Relaxed structures from a DFT study of an O vacancy holding one H in amorphous In-Ga-Zn oxide (In:Ga:Zn = 3:1:1)

They can include metastable forms and reference structures, such as a clean host or a free molecule. Learned potentials proposed many of the starting structures, and made any amorphous part.

A periodic cell (Ga14HIn42O97Zn14, charge +1), relaxed in r2SCAN:
168
Lattice="12.9117 0 0 0 12.9117 0 0 0 12.9117" pbc="T T T"
O 7.936 2.843 0.033
O 10.664 3.108 0.219
O 12.196 5.782 0.331
O 10.095 7.985 0.269
O 2.138 8.255 0.463
In 12.138 1.719 0.589
O 10.915 12.764 0.69
O 4.895 8.826 0.827
O 8.015 12.462 0.788
O 9.094 5.647 0.87
In 6.082 11.286 0.863
Zn 8.561 9.065 1.022
In 3.703 6.923 1.11
O 0.847 0.537 1.206
O 3.827 11.465 1.183
O 12.058 9.575 1.271
In 7.028 1.51 1.449
In 0.956 5.189 1.424
In 3.913 0.741 1.471
Ga 7.169 6.054 1.526
In 12.784 11.593 1.462
O 3.032 2.758 1.714
In 9.235 3.692 1.671
In 10.941 6.605 1.671
O 5.336 5.89 1.945
Zn 0.861 8.625 1.863
O 5.763 0.108 2.282
O 7.45 7.745 2.411
O 9.302 10.231 2.39
In 9.537 12.46 2.366
O 8.961 1.712 2.536
O 5.898 2.979 2.546
O 0.135 6.965 2.63
H 10.768 4.452 2.663
O 2.756 5.808 2.771
O 1.106 10.402 2.85
In 4.157 4.152 2.893
O 7.862 4.83 2.872
In 5.561 8.701 2.868
O 6.444 10.558 2.942
Zn 2.991 11.059 2.955
O 12.212 1.805 3.126
In 1.503 2.024 3.119
Zn 11.017 9.724 3.062
O 11.422 11.752 3.185
O 2.873 0.19 3.262
O 0.719 4.114 3.25
O 3.594 9.184 3.309
O 10.133 7.293 3.415
Zn 8.109 10.288 3.942
Ga 6.727 3.89 4.002
Zn 6.247 12.321 3.986
In 11.739 3.686 4.122
In 1.299 6.067 4.299
In 8.261 7.257 4.319
O 8.302 12.247 4.296
Zn 9.127 2.056 4.428
O 3.169 2.811 4.467
In 12.164 0.131 4.611
O 11.792 9.018 4.682
O 5.173 4.606 4.78
O 7.282 2.377 4.929
Ga 11.262 7.302 4.888
In 0.719 9.923 4.885
O 5.648 8.199 5.006
O 1.109 0.965 5.127
O 12.158 5.737 5.054
In 3.332 0.785 5.285
O 9.935 3.65 5.274
O 7.53 5.684 5.386
O 1.684 7.902 5.378
In 3.655 8.771 5.352
O 8.207 9.089 5.44
O 5.059 12.577 5.413
O 10.426 0.951 5.471
O 2.569 10.629 5.539
Zn 5.691 6.33 5.742
O 12.715 11.505 5.954
O 12.406 3.073 6.15
In 3.527 4.016 6.223
O 9.966 7.207 6.223
O 1.645 5.081 6.256
In 9.159 12.432 6.253
O 3.917 6.227 6.606
Ga 0.819 1.965 6.661
Ga 7.002 2.147 6.698
In 9.044 5.069 6.66
Zn 6.565 9.066 6.833
Ga 9.562 8.92 6.94
O 10.058 10.744 6.873
Zn 10.559 2.454 6.977
In 12.595 5.04 7.012
O 2.608 2.131 7.062
O 7.561 0.374 7.251
O 5.311 1.759 7.288
In 2.137 7.081 7.421
Ga 2.51 10.655 7.403
In 5.428 12.459 7.467
O 7.996 3.38 7.578
O 6.071 7.247 7.622
O 3.373 8.986 7.556
O 3.258 12.31 7.667
O 10.815 4.37 7.842
O 0.108 6.89 7.848
In 11.971 10.883 7.791
O 5.843 10.489 7.937
O 4.548 4.186 8.105
O 8.232 9.069 8.211
O 10.045 1.079 8.303
O 0.301 1.288 8.314
O 0.995 10.209 8.346
Ga 4.791 6.018 8.415
O 10.993 8.976 8.543
O 8.727 5.773 8.627
In 2.255 0.806 8.857
Ga 5.019 2.614 8.922
In 7.401 7.368 9.223
Zn 7.406 4.269 9.285
O 3.293 6.822 9.258
In 8.071 0.733 9.35
Zn 4.053 8.706 9.441
Ga 10.133 4.745 9.531
O 5.935 12.8 9.578
In 12.175 7.464 9.652
O 11.941 11.763 9.668
In 11.607 1.005 9.769
O 6.117 5.683 9.789
O 3.72 1.826 9.915
O 6.668 2.494 9.88
In 9.542 9.788 9.883
In 6.364 10.753 10.041
O 8.35 11.57 10.185
O 5.857 8.73 10.331
O 11.156 3.274 10.415
O 0.687 6.052 10.539
In 0.824 10.604 10.454
O 2.184 12.378 10.472
O 10.885 6.075 10.602
O 8.671 8.055 10.697
O 2.619 9.245 10.758
O 8.777 4.373 10.861
O 9.416 1.12 11.007
In 4.426 0.213 11.149
O 12.553 8.891 11.141
In 2.3 7.073 11.319
O 12.752 1.012 11.538
In 12.405 4.612 11.556
Zn 5.403 5.548 11.598
Ga 9.494 2.854 11.704
O 4.987 11.155 11.711
Zn 6.264 2.694 11.837
O 10.251 10.416 11.766
O 4.732 3.825 11.909
In 9.093 6.447 11.87
O 4.359 7.121 11.927
Ga 1.369 0.14 12.139
In 9.394 12.235 12.133
Ga 5.984 8.31 12.233
O 2.93 1.111 12.468
Ga 11.362 9.187 12.521
In 2.841 3.303 12.56
O 6.942 6.647 12.582
O 1.132 11.193 12.567
O 5.6 1.052 12.729
In 3.187 10.04 12.687
O 7.189 9.714 12.775
O 0.691 3.397 12.889
O 2.486 5.448 12.9

A periodic cell (Ga14HIn42O97Zn14, charge +1), relaxed in HSE06:
168
Lattice="12.9117 0 0 0 12.9117 0 0 0 12.9117" pbc="T T T"
O 7.923 2.853 0.041
O 2.469 5.456 0.003
O 10.638 3.068 0.23
O 10.106 7.988 0.273
O 12.157 5.723 0.357
In 12.14 1.721 0.501
O 2.15 8.264 0.467
O 10.913 12.763 0.668
O 4.885 8.793 0.844
O 8.024 12.458 0.778
O 9.089 5.648 0.883
In 6.086 11.292 0.861
Zn 8.562 9.058 1.04
In 3.698 6.911 1.106
O 0.813 0.563 1.187
O 12.062 9.61 1.248
O 3.833 11.47 1.163
In 7.032 1.503 1.434
In 0.942 5.196 1.421
In 3.929 0.761 1.462
Ga 7.146 6.038 1.539
In 12.78 11.62 1.451
O 3.014 2.765 1.712
In 9.233 3.686 1.672
In 10.93 6.604 1.67
O 5.31 5.835 1.904
Zn 0.853 8.643 1.85
O 5.769 0.1 2.258
In 9.54 12.47 2.348
O 7.413 7.72 2.443
O 9.309 10.236 2.395
O 8.95 1.704 2.538
O 5.844 2.919 2.545
O 0.132 6.968 2.605
H 10.745 4.414 2.685
O 2.753 5.818 2.778
In 4.139 4.157 2.887
O 7.821 4.775 2.851
In 5.549 8.725 2.879
O 1.089 10.425 2.852
O 6.44 10.563 2.939
Zn 2.976 11.082 2.924
Zn 11.043 9.77 3.045
In 1.49 2.035 3.114
O 2.872 0.224 3.233
O 12.238 1.805 3.205
O 0.705 4.127 3.23
O 11.422 11.792 3.172
O 3.601 9.232 3.325
O 10.122 7.253 3.417
Zn 8.106 10.295 3.932
Ga 6.692 3.824 3.969
Zn 6.236 12.334 3.978
In 11.754 3.684 4.141
In 1.294 6.076 4.286
In 8.266 7.273 4.329
O 8.297 12.245 4.289
Zn 9.143 2.055 4.433
O 3.147 2.836 4.46
In 12.165 0.137 4.632
O 11.817 9.007 4.632
O 5.182 4.592 4.766
O 7.294 2.366 4.935
Ga 11.26 7.309 4.873
In 0.715 9.937 4.883
O 12.167 5.75 5.05
O 5.609 8.201 5.011
O 1.125 0.941 5.147
In 3.338 0.824 5.245
O 9.956 3.644 5.292
In 3.636 8.796 5.348
O 7.554 5.723 5.401
O 1.694 7.897 5.372
O 8.197 9.093 5.436
O 5.043 12.609 5.411
O 10.419 0.933 5.494
O 2.541 10.624 5.57
Zn 5.693 6.324 5.736
O 12.673 11.484 5.953
O 12.433 3.081 6.172
In 3.525 4.024 6.222
O 1.645 5.088 6.238
O 9.99 7.235 6.224
In 9.149 12.404 6.224
O 3.925 6.191 6.618
Ga 0.85 1.969 6.659
Ga 7.029 2.137 6.704
In 9.044 5.065 6.662
Zn 6.552 9.05 6.842
Ga 9.55 8.923 6.943
O 10.048 10.741 6.888
O 2.643 2.116 7.041
Zn 10.571 2.466 6.988
In 12.6 5.057 7
O 7.598 0.371 7.259
O 5.347 1.744 7.298
In 2.155 7.068 7.408
Ga 2.508 10.636 7.428
In 5.426 12.465 7.464
O 8.005 3.385 7.571
O 6.058 7.242 7.639
O 3.371 8.971 7.556
O 3.284 12.263 7.729
O 10.829 4.403 7.844
In 11.965 10.869 7.803
O 0.144 6.872 7.88
O 5.868 10.509 7.925
O 4.551 4.164 8.102
O 8.232 9.04 8.22
O 10.07 1.124 8.35
O 0.35 1.31 8.322
Ga 4.787 5.995 8.418
O 0.988 10.206 8.36
O 8.727 5.767 8.624
O 10.986 8.987 8.568
In 2.281 0.787 8.852
Ga 5.033 2.599 8.919
In 7.394 7.347 9.223
Zn 7.419 4.262 9.287
O 3.293 6.807 9.254
In 8.083 0.719 9.354
Ga 10.146 4.761 9.535
Zn 4.053 8.679 9.454
O 5.947 12.8 9.576
In 11.649 1.006 9.742
In 12.183 7.481 9.655
O 11.979 11.783 9.651
O 6.117 5.671 9.789
O 3.74 1.799 9.902
O 6.676 2.492 9.879
In 9.507 9.756 9.892
In 6.353 10.759 10.025
O 8.342 11.551 10.182
O 5.859 8.743 10.346
O 11.168 3.302 10.432
In 0.831 10.615 10.457
O 2.192 12.379 10.476
O 0.684 6.096 10.575
O 10.886 6.1 10.597
O 8.646 8.028 10.705
O 2.623 9.247 10.773
O 8.791 4.383 10.866
O 9.379 1.12 11.023
O 12.547 8.914 11.135
In 4.438 0.212 11.152
In 2.305 7.088 11.33
O 12.771 1.005 11.504
In 12.415 4.64 11.542
Zn 5.395 5.548 11.598
Ga 9.483 2.854 11.703
O 5.003 11.165 11.711
Zn 6.25 2.699 11.834
O 10.232 10.413 11.75
O 4.707 3.824 11.901
In 9.091 6.439 11.884
O 4.351 7.12 11.926
Ga 1.388 0.142 12.13
In 9.393 12.234 12.123
Ga 5.984 8.304 12.246
O 2.938 1.116 12.471
Ga 11.356 9.204 12.512
In 2.833 3.311 12.571
O 6.936 6.643 12.599
O 1.138 11.207 12.567
O 5.597 1.058 12.727
In 3.195 10.038 12.687
O 0.694 3.403 12.844
O 7.171 9.701 12.817

A periodic cell (Ga14HIn42O97Zn14, charge -1), relaxed in r2SCAN:
168
Lattice="12.9117 0 0 0 12.9117 0 0 0 12.9117" pbc="T T T"
O 7.785 2.906 0.067
O 10.622 3.067 0.22
O 10.114 7.978 0.226
O 12.165 5.716 0.328
O 2.17 8.264 0.447
In 12.129 1.706 0.605
O 10.924 12.742 0.7
O 4.918 8.782 0.832
O 8.022 12.477 0.765
O 9.114 5.615 0.895
In 6.132 11.318 0.858
Zn 8.573 9.032 1.028
In 3.717 6.904 1.097
O 0.852 0.505 1.187
O 3.875 11.457 1.177
O 12.07 9.563 1.267
In 0.959 5.177 1.41
In 3.947 0.734 1.467
In 7.059 1.579 1.524
Ga 7.175 5.975 1.462
In 12.771 11.581 1.479
O 3.05 2.742 1.706
In 11.006 6.671 1.664
O 5.337 5.789 1.835
Zn 0.899 8.655 1.848
In 9.615 3.818 1.993
O 5.805 0.124 2.31
O 7.425 7.684 2.38
O 9.286 10.247 2.361
In 9.525 12.423 2.38
O 8.972 1.65 2.549
O 5.93 3.013 2.623
O 0.196 6.97 2.555
O 2.778 5.815 2.764
In 4.165 4.14 2.875
O 7.854 4.908 2.937
In 5.585 8.698 2.874
O 1.116 10.403 2.862
O 6.483 10.537 2.934
Zn 2.995 11.071 2.938
O 12.26 1.754 3.104
In 1.507 2.03 3.131
Zn 10.985 9.641 3.077
O 2.891 0.177 3.245
O 0.715 4.112 3.228
O 11.42 11.707 3.199
O 10.212 7.64 3.278
O 3.615 9.212 3.292
In 11.638 3.728 4.005
Zn 8.144 10.147 3.961
Zn 6.271 12.27 3.996
Ga 6.721 3.958 4.107
In 8.331 6.919 4.152
In 1.294 6.082 4.27
O 8.288 12.13 4.336
Zn 9.11 2.015 4.432
O 3.156 2.778 4.457
In 12.173 0.116 4.605
O 11.799 9.001 4.747
O 5.077 4.635 4.76
H 9.717 5.837 4.756
O 7.255 2.371 4.943
Ga 11.136 7.294 4.924
In 0.688 9.923 4.904
O 12.175 5.782 4.976
O 5.614 8.239 5.034
O 1.129 0.932 5.136
In 3.336 0.767 5.275
In 3.64 8.826 5.34
O 9.907 3.514 5.377
O 1.712 7.908 5.368
O 8.273 8.855 5.386
O 5.055 12.543 5.408
O 10.424 0.881 5.463
O 7.37 5.561 5.481
O 2.539 10.655 5.547
Zn 5.644 6.371 5.764
O 12.703 11.513 5.988
O 12.418 3.091 6.066
In 3.513 4.017 6.211
O 1.645 5.09 6.219
In 9.153 12.393 6.254
O 10.25 7.261 6.546
Ga 0.824 2.002 6.623
In 9.075 5.092 6.627
O 3.914 6.212 6.65
Ga 7.027 2.144 6.716
Zn 6.602 9.024 6.799
In 12.569 5.072 6.934
Ga 9.571 8.908 6.934
O 10.049 10.722 6.911
Zn 10.563 2.435 6.964
O 2.615 2.138 7.051
O 7.576 0.362 7.266
O 5.327 1.744 7.291
In 2.148 7.083 7.413
Ga 2.502 10.662 7.414
In 5.443 12.452 7.462
O 8.02 3.352 7.612
O 3.378 9 7.554
O 6.049 7.266 7.664
O 3.272 12.305 7.68
O 10.83 4.374 7.804
In 11.966 10.908 7.834
O 0.151 6.863 7.875
O 5.892 10.481 7.902
O 4.534 4.168 8.11
O 8.246 9.052 8.215
O 10.065 1.09 8.332
O 0.313 1.322 8.283
Ga 4.794 5.995 8.434
O 1 10.212 8.36
O 8.737 5.729 8.635
O 11.058 9.055 8.676
In 2.245 0.808 8.843
Ga 5.022 2.602 8.92
In 7.428 7.332 9.218
Zn 7.438 4.245 9.291
O 3.304 6.825 9.267
In 8.094 0.755 9.356
Zn 4.084 8.695 9.424
Ga 10.194 4.687 9.519
O 5.932 12.786 9.576
In 12.185 7.474 9.653
O 12.009 11.842 9.684
In 11.647 1.097 9.776
O 6.13 5.65 9.791
O 3.722 1.806 9.903
O 6.658 2.479 9.895
In 9.518 9.77 9.908
In 6.376 10.745 10.019
O 8.358 11.577 10.189
O 11.339 3.293 10.297
O 5.88 8.725 10.329
In 0.837 10.609 10.464
O 2.2 12.383 10.472
O 0.701 6.08 10.563
O 10.899 6.062 10.583
O 8.671 8.023 10.71
O 2.655 9.255 10.746
O 8.845 4.323 10.857
O 9.377 1.165 11.05
In 4.41 0.188 11.142
O 12.614 8.878 11.177
In 2.316 7.095 11.313
In 12.438 4.596 11.527
O 12.767 1.017 11.557
Zn 5.41 5.521 11.599
O 5.005 11.137 11.7
Zn 6.192 2.642 11.845
O 10.274 10.428 11.762
Ga 9.295 2.838 11.883
O 4.686 3.805 11.854
In 9.142 6.403 11.871
O 4.38 7.107 11.912
In 9.416 12.247 12.13
Ga 1.371 0.13 12.159
Ga 6.009 8.289 12.228
O 2.933 1.103 12.468
O 6.968 6.611 12.54
Ga 11.386 9.197 12.51
In 2.823 3.288 12.558
O 1.161 11.175 12.573
In 3.228 10.037 12.677
O 5.581 1.001 12.757
O 7.201 9.697 12.78
O 0.695 3.383 12.898
O 2.485 5.445 12.889

A periodic cell (Ga14HIn42O97Zn14, charge -1), relaxed in HSE06:
168
Lattice="12.9117 0 0 0 12.9117 0 0 0 12.9117" pbc="T T T"
O 7.721 2.919 0.063
O 10.564 3.018 0.234
O 10.13 7.986 0.226
O 12.11 5.633 0.362
In 12.111 1.711 0.516
O 2.19 8.277 0.454
O 10.917 12.741 0.674
O 4.912 8.747 0.849
O 8.025 12.471 0.758
O 9.113 5.621 0.901
In 6.138 11.334 0.851
Zn 8.571 9.028 1.032
In 3.716 6.89 1.097
O 0.806 0.546 1.173
O 12.075 9.598 1.249
O 3.89 11.461 1.157
In 3.957 0.744 1.45
In 0.941 5.179 1.404
In 7.057 1.597 1.536
Ga 7.165 5.971 1.474
In 12.765 11.615 1.476
O 3.048 2.747 1.705
In 11.01 6.687 1.661
O 5.325 5.751 1.804
Zn 0.897 8.678 1.835
In 9.649 3.844 2.012
O 5.808 0.135 2.296
O 7.399 7.667 2.419
O 9.291 10.251 2.357
In 9.527 12.433 2.356
O 8.962 1.637 2.549
O 0.197 6.974 2.519
O 5.914 3.001 2.642
O 2.785 5.824 2.776
In 4.158 4.143 2.875
O 7.851 4.897 2.939
In 5.574 8.715 2.882
O 1.109 10.435 2.855
O 6.469 10.544 2.923
Zn 2.991 11.09 2.907
Zn 11 9.667 3.041
In 1.495 2.037 3.119
O 2.889 0.204 3.212
O 12.281 1.758 3.188
O 0.708 4.123 3.206
O 11.415 11.75 3.186
O 10.2 7.595 3.291
O 3.623 9.253 3.307
Zn 8.131 10.145 3.935
In 11.654 3.718 4.018
Zn 6.258 12.279 3.988
Ga 6.712 3.952 4.108
In 8.336 6.896 4.164
In 1.293 6.088 4.256
O 8.274 12.119 4.33
Zn 9.121 2.004 4.431
O 3.129 2.796 4.446
In 12.17 0.121 4.628
O 11.857 8.999 4.646
O 5.066 4.623 4.758
H 9.703 5.818 4.837
Ga 11.166 7.324 4.915
In 0.695 9.957 4.896
O 7.271 2.381 4.953
O 12.181 5.796 4.968
O 5.572 8.237 5.04
In 3.346 0.803 5.229
O 1.147 0.898 5.155
In 3.615 8.837 5.333
O 9.933 3.489 5.381
O 1.717 7.9 5.366
O 8.241 8.856 5.37
O 5.039 12.57 5.409
O 10.414 0.852 5.489
O 7.357 5.561 5.481
O 2.522 10.647 5.582
Zn 5.628 6.368 5.764
O 12.66 11.491 5.992
O 12.449 3.095 6.086
In 3.507 4.022 6.21
O 1.644 5.092 6.195
In 9.136 12.359 6.225
O 10.305 7.345 6.528
Ga 0.859 2.001 6.615
In 9.058 5.047 6.621
Ga 7.047 2.127 6.718
O 3.912 6.18 6.672
Zn 6.561 9.004 6.813
In 12.572 5.084 6.919
Ga 9.515 8.927 6.887
O 10.036 10.718 6.928
O 2.654 2.119 7.026
Zn 10.582 2.432 6.973
O 7.609 0.354 7.273
O 5.358 1.724 7.299
In 2.159 7.071 7.408
Ga 2.505 10.637 7.443
In 5.438 12.454 7.462
O 8.019 3.348 7.608
O 3.377 8.979 7.556
O 6.036 7.253 7.683
O 3.299 12.253 7.747
O 10.836 4.402 7.79
O 0.186 6.827 7.916
O 5.91 10.497 7.894
In 11.961 10.888 7.853
O 4.535 4.146 8.108
O 8.245 9.02 8.216
O 0.368 1.344 8.285
O 10.084 1.141 8.388
Ga 4.789 5.97 8.447
O 0.998 10.206 8.379
O 8.744 5.716 8.62
O 11.079 9.081 8.739
In 2.272 0.787 8.835
Ga 5.034 2.586 8.913
In 7.432 7.303 9.211
Zn 7.458 4.232 9.301
O 3.305 6.81 9.271
In 8.102 0.739 9.36
Zn 4.087 8.669 9.438
Ga 10.224 4.693 9.516
O 5.941 12.779 9.575
In 11.699 1.12 9.745
In 12.198 7.499 9.662
O 12.054 11.872 9.661
O 6.135 5.635 9.793
O 3.74 1.777 9.889
O 6.66 2.473 9.892
In 9.49 9.736 9.91
In 6.368 10.746 10.007
O 8.35 11.551 10.18
O 11.409 3.33 10.271
O 5.884 8.734 10.341
In 0.841 10.625 10.471
O 2.207 12.388 10.481
O 0.701 6.139 10.61
O 10.905 6.084 10.576
O 8.653 7.992 10.711
O 2.664 9.26 10.761
O 8.877 4.317 10.855
In 4.407 0.174 11.139
O 9.31 1.161 11.076
O 12.624 8.905 11.188
In 2.329 7.117 11.329
O 12.778 1.015 11.528
In 12.463 4.63 11.508
Zn 5.41 5.517 11.602
O 10.25 10.426 11.748
O 5.012 11.138 11.694
Zn 6.144 2.625 11.834
O 4.652 3.807 11.843
Ga 9.229 2.827 11.907
In 9.153 6.394 11.88
O 4.377 7.101 11.915
In 9.404 12.242 12.12
Ga 1.379 0.138 12.153
Ga 6.011 8.282 12.238
O 2.931 1.111 12.469
Ga 11.383 9.223 12.501
In 2.812 3.296 12.572
O 6.97 6.611 12.555
O 1.165 11.199 12.579
In 3.242 10.036 12.677
O 5.563 0.985 12.755
O 7.182 9.689 12.812
O 0.695 3.39 12.859
O 2.466 5.454 12.909

A periodic cell (Ga14HIn42O97Zn14, charge +1), relaxed in r2SCAN:
168
Lattice="12.9117 0 0 0 12.9117 0 0 0 12.9117" pbc="T T T"
O 7.869 2.881 0.069
O 10.686 3.07 0.137
O 12.17 5.721 0.339
O 10.116 7.969 0.292
O 2.18 8.247 0.468
In 12.177 1.702 0.577
O 10.952 12.743 0.67
O 8.05 12.451 0.763
O 9.11 5.601 0.91
O 4.928 8.786 0.856
In 6.121 11.304 0.86
In 3.757 6.902 1.12
Zn 8.567 9.035 1.057
O 0.891 0.507 1.178
O 3.874 11.453 1.196
O 12.081 9.575 1.274
In 0.977 5.204 1.399
In 3.965 0.741 1.476
In 7.075 1.515 1.453
In 12.815 11.589 1.46
Ga 7.221 5.969 1.551
O 3.049 2.745 1.704
In 10.978 6.619 1.698
In 9.553 3.719 1.838
O 5.376 5.762 1.882
Zn 0.904 8.64 1.86
O 5.819 0.101 2.287
In 9.563 12.44 2.34
O 7.438 7.701 2.414
O 9.313 10.221 2.415
O 8.987 1.657 2.515
O 5.847 2.903 2.543
O 0.166 6.972 2.595
O 2.802 5.843 2.79
In 4.145 4.148 2.889
O 7.912 4.734 2.946
In 5.589 8.747 2.889
O 1.126 10.406 2.857
O 6.506 10.579 2.966
Zn 3.014 11.073 2.965
O 12.275 1.765 3.064
In 1.539 2.011 3.109
Zn 11.043 9.736 3.061
O 0.777 4.123 3.22
O 11.438 11.762 3.189
O 2.913 0.189 3.267
O 3.621 9.208 3.329
O 10.122 7.286 3.44
In 11.692 3.752 3.829
Ga 6.682 3.785 3.958
Zn 8.158 10.353 4.001
Zn 6.287 12.35 4.007
In 1.311 6.077 4.287
In 8.244 7.351 4.341
Zn 9.1 1.948 4.41
H 9.187 4.42 4.38
O 8.365 12.302 4.359
O 3.186 2.806 4.469
In 12.158 0.172 4.604
O 11.803 9.028 4.68
O 5.206 4.586 4.783
O 7.296 2.338 4.947
Ga 11.255 7.321 4.911
In 0.715 9.952 4.895
O 9.723 3.942 5.048
O 12.16 5.755 4.99
O 5.667 8.213 5.023
O 1.119 0.976 5.114
In 3.335 0.775 5.304
O 7.548 5.797 5.433
O 1.684 7.902 5.388
In 3.656 8.768 5.363
O 5.077 12.577 5.421
O 10.434 1.075 5.521
O 8.23 9.142 5.49
O 2.565 10.635 5.546
Zn 5.689 6.327 5.738
O 12.314 3.082 6.011
O 12.682 11.538 5.953
In 3.533 4.019 6.22
O 1.631 5.061 6.242
O 10 7.238 6.279
In 9.211 12.497 6.348
Ga 0.795 2.045 6.591
O 3.918 6.223 6.596
Ga 6.991 2.159 6.723
In 8.976 5.167 6.764
In 12.548 5.028 6.927
Zn 6.569 9.061 6.862
O 10.063 10.775 6.934
Ga 9.583 8.945 6.989
O 2.573 2.173 7.055
Zn 10.699 2.378 7.122
O 7.552 0.394 7.285
O 5.294 1.764 7.292
In 2.126 7.055 7.421
Ga 2.521 10.66 7.408
In 5.425 12.459 7.476
O 7.973 3.413 7.584
O 3.374 8.985 7.556
O 3.242 12.34 7.635
O 6.078 7.242 7.654
O 10.75 4.315 7.753
In 11.986 10.914 7.817
O 0.093 6.833 7.851
O 5.83 10.485 7.957
O 4.549 4.189 8.106
O 0.253 1.336 8.238
O 8.236 9.06 8.25
O 10.049 0.979 8.313
O 1.003 10.21 8.343
Ga 4.801 6.011 8.427
O 11.011 8.985 8.566
O 8.762 5.777 8.728
In 2.209 0.831 8.825
Ga 5.005 2.619 8.932
Zn 7.42 4.251 9.334
O 3.301 6.819 9.253
In 7.397 7.363 9.274
In 8.043 0.711 9.386
Zn 4.071 8.699 9.434
Ga 10.197 4.667 9.535
O 5.932 12.785 9.586
In 12.188 7.443 9.662
O 11.994 11.795 9.69
In 11.64 1.035 9.796
O 6.127 5.663 9.807
O 3.701 1.809 9.894
O 6.66 2.476 9.888
In 9.544 9.76 9.91
In 6.368 10.738 10.054
O 8.355 11.557 10.205
O 11.341 3.271 10.257
O 5.877 8.715 10.351
O 2.194 12.386 10.441
In 0.852 10.592 10.458
O 10.908 6.033 10.602
O 0.711 6.07 10.569
O 8.693 8.028 10.739
O 2.648 9.241 10.758
O 8.843 4.298 10.853
O 9.414 1.129 11.01
In 4.414 0.195 11.133
O 12.57 8.88 11.146
In 2.333 7.076 11.33
O 12.803 1.014 11.536
In 12.437 4.579 11.537
Zn 5.433 5.523 11.631
O 4.995 11.139 11.712
Ga 9.345 2.802 11.819
O 4.711 3.802 11.848
O 10.275 10.399 11.769
Zn 6.225 2.66 11.851
In 9.135 6.402 11.892
O 4.394 7.107 11.934
Ga 1.405 0.122 12.139
In 9.431 12.22 12.118
Ga 6.022 8.28 12.257
O 2.962 1.095 12.469
Ga 11.383 9.171 12.528
In 2.845 3.286 12.553
O 6.981 6.612 12.591
O 1.18 11.171 12.56
O 5.619 1.001 12.729
In 3.225 10.03 12.695
O 7.206 9.698 12.8
O 0.715 3.388 12.889
O 2.52 5.441 12.91
